Relaxed structures: AlAs0.4375Sb0.5625/InP on InP(110)

Each layer is strained to the substrate's lattice, and an alloy is one quasirandom cell.

A superlattice of the two layers (Al32As14In32P32Sb18), relaxed in r2SCAN:
128
Lattice="8.3226 0 0 0 11.77 0 0 0 33.5749" pbc="T T T"
Al 4.16 11.704 0.949
Al 0.008 0.013 1.056
Sb 6.256 4.545 1.121
As 2.057 4.556 1.101
Al 0.099 6.045 1.052
Al 4.052 6.012 1.088
As 2.068 10.38 1.129
As 6.26 10.38 1.1
Sb 4.129 1.52 3.044
Al 1.982 3.045 3.036
As 0.033 7.533 3.045
Al 6.24 8.858 3.04
As 0.056 1.496 3.056
As 4.126 7.529 3.055
Al 6.364 2.902 3.16
Al 2.08 8.955 3.154
Al 0.118 0.108 5.105
Al 0.006 6.15 5.092
Al 4.157 6.121 5.083
Al 4.032 0.028 5.196
Sb 2.065 4.54 5.216
Sb 6.26 4.544 5.211
As 2.053 10.359 5.217
Sb 6.257 10.378 5.217
Sb 0.039 1.513 7.371
Sb 4.119 1.518 7.38
Al 6.245 3.061 7.39
Sb 0.032 7.493 7.371
Sb 4.13 7.497 7.37
Al 2.064 9.123 7.379
Al 2.073 3.174 7.502
Al 6.257 9.029 7.498
As 2.064 10.37 9.531
As 6.263 10.379 9.547
Al 4.158 11.69 9.49
Al 0.011 0.003 9.562
As 2.061 4.546 9.553
Sb 6.253 4.535 9.574
Al 0.107 6.027 9.569
Al 4.046 6.005 9.578
As 0.052 1.495 11.531
Al 1.983 3.028 11.495
As 0.033 7.535 11.523
As 4.125 7.532 11.515
Al 6.241 8.847 11.486
Sb 4.13 1.514 11.561
Al 6.361 2.9 11.638
Al 2.079 8.949 11.582
Al 4.161 6.102 13.515
Al 0.111 0.095 13.56
Al 0.001 6.147 13.552
Al 4.04 0.003 13.69
Sb 2.06 4.538 13.674
Sb 6.263 4.538 13.708
As 2.05 10.343 13.675
Sb 6.262 10.356 13.68
Sb 0.016 1.547 15.777
Sb 4.145 1.551 15.826
Sb 0.014 7.484 15.821
Sb 4.145 7.486 15.773
Al 2.071 9.085 15.846
Al 2.076 3.142 15.958
Al 6.246 3.112 15.951
Al 6.247 9.019 15.979
P 2.084 10.21 17.932
P 2.083 4.318 17.991
P 6.239 4.315 17.973
In 0.004 5.782 18.03
In 4.157 5.798 18.007
P 6.238 10.218 18.001
In 0.005 11.676 18.036
In 4.155 11.683 18.07
In 2.08 8.711 20.02
P 4.162 1.373 20.138
P 8.321 1.369 20.113
In 2.081 2.831 20.074
In 6.241 2.837 20.064
P 4.162 7.246 20.099
P 8.321 7.246 20.108
In 6.242 8.714 20.068
P 2.08 10.179 22.127
P 2.08 4.304 22.163
P 6.243 4.308 22.152
In 0.002 5.78 22.192
In 4.159 5.78 22.186
P 6.242 10.184 22.161
In 0.002 11.657 22.187
In 4.159 11.653 22.199
In 6.242 2.831 24.233
In 2.08 8.724 24.229
P 0.001 1.356 24.272
P 4.16 1.359 24.272
In 2.08 2.834 24.251
P 0.002 7.25 24.271
P 4.16 7.249 24.271
In 6.243 8.72 24.251
P 2.08 4.304 26.339
P 6.243 4.308 26.313
P 2.08 10.18 26.33
P 6.243 10.183 26.342
In 0.001 5.779 26.355
In 4.16 5.779 26.359
In 0.001 11.659 26.362
In 4.16 11.656 26.351
P 4.164 1.368 28.423
P 8.32 1.362 28.449
In 2.08 2.835 28.423
In 6.243 2.843 28.391
In 2.079 8.703 28.413
In 6.243 8.712 28.426
P 4.163 7.233 28.459
P 8.32 7.231 28.453
P 2.084 4.293 30.519
P 6.239 4.291 30.483
P 2.083 10.191 30.481
P 6.24 10.188 30.505
In 0.004 11.658 30.537
In 4.157 11.663 30.497
In 0.001 5.765 30.551
In 4.16 5.777 30.567
In 6.241 2.789 32.539
P 4.144 1.32 32.611
In 2.08 2.855 32.623
P 0.019 7.275 32.623
In 6.247 8.741 32.606
In 2.077 8.775 32.593
P 0.015 1.327 32.66
P 4.143 7.27 32.661
